Relaxed point defects in CdPbAl3As5 (P1)

Each is one defect in a periodic cell, named by the atoms that it adds and removes. Nearby atoms may have rearranged, and its site needn't be the most stable one. Unless it was free, the lattice is the bulk crystal's, which may come from another functional.

One Cd vacancy (Al18As30Cd5Pb6), relaxed in r2SCAN:
59
Lattice="-8.8225 -0.02 6.5735 -8.841 0.0207 -6.5724 -17.6834 -13.0631 -13.1448" pbc="T T T"
Al -26.521 -11.797 -15.958
As -27.71 -11.211 -13.863
As -21.825 -11.201 -13.845
As -19.149 -8.578 -12.398
Al -20.515 -10.564 -11.846
Al -26.438 -10.525 -11.845
As -19.143 -12.501 -11.235
As -30.998 -12.459 -11.093
As -25.117 -12.444 -11.097
As -16.285 -5.843 -11.134
Al -23.527 -7.869 -10.564
Al -17.654 -7.83 -10.595
As -28.061 -9.878 -10.056
As -16.281 -9.862 -10.089
As -22.173 -9.905 -10.047
Al -29.397 -11.855 -9.308
Al -23.606 -11.811 -9.256
Al -14.739 -5.233 -9.323
As -24.988 -7.133 -8.726
As -19.089 -7.088 -8.737
As -13.216 -7.09 -8.736
Pb -20.553 -9.221 -7.95
Pb -14.676 -9.226 -7.956
Pb -11.676 -2.574 -7.973
Pb -26.394 -9.328 -7.921
As -15.941 -4.655 -7.253
As -10.052 -4.637 -7.252
As -24.941 -11.488 -7.181
Cd -23.553 -6.533 -6.583
Cd -17.673 -6.531 -6.568
Cd -11.774 -6.526 -6.582
As -22.104 -8.62 -5.816
As -16.193 -8.593 -5.804
As -13.239 -2.053 -5.809
Al -23.522 -10.597 -5.332
Al -20.555 -3.979 -5.255
Al -14.659 -3.98 -5.254
Al -8.723 -3.878 -5.291
As -19.23 -5.913 -4.531
As -13.332 -5.912 -4.539
Al -5.928 -1.324 -4.053
Al -20.6 -7.886 -3.997
Al -11.718 -1.314 -4.031
As -16.271 -3.331 -3.456
As -10.376 -3.334 -3.477
Al -17.667 -5.282 -2.733
Al -11.785 -5.266 -2.747
As -13.175 -0.547 -2.175
As -7.297 -0.547 -2.15
Pb -8.783 -2.655 -1.339
Pb -14.707 -2.623 -1.298
As -12.994 -4.657 -0.689
Cd -11.779 -0.001 -0.002
Cd -5.868 -0.007 0.02
As -16.361 -1.79 0.699
As -10.304 -2.039 0.829
Al -8.823 -1.316 2.675
As -13.344 -3.333 3.081
As -10.094 -0.493 4.635
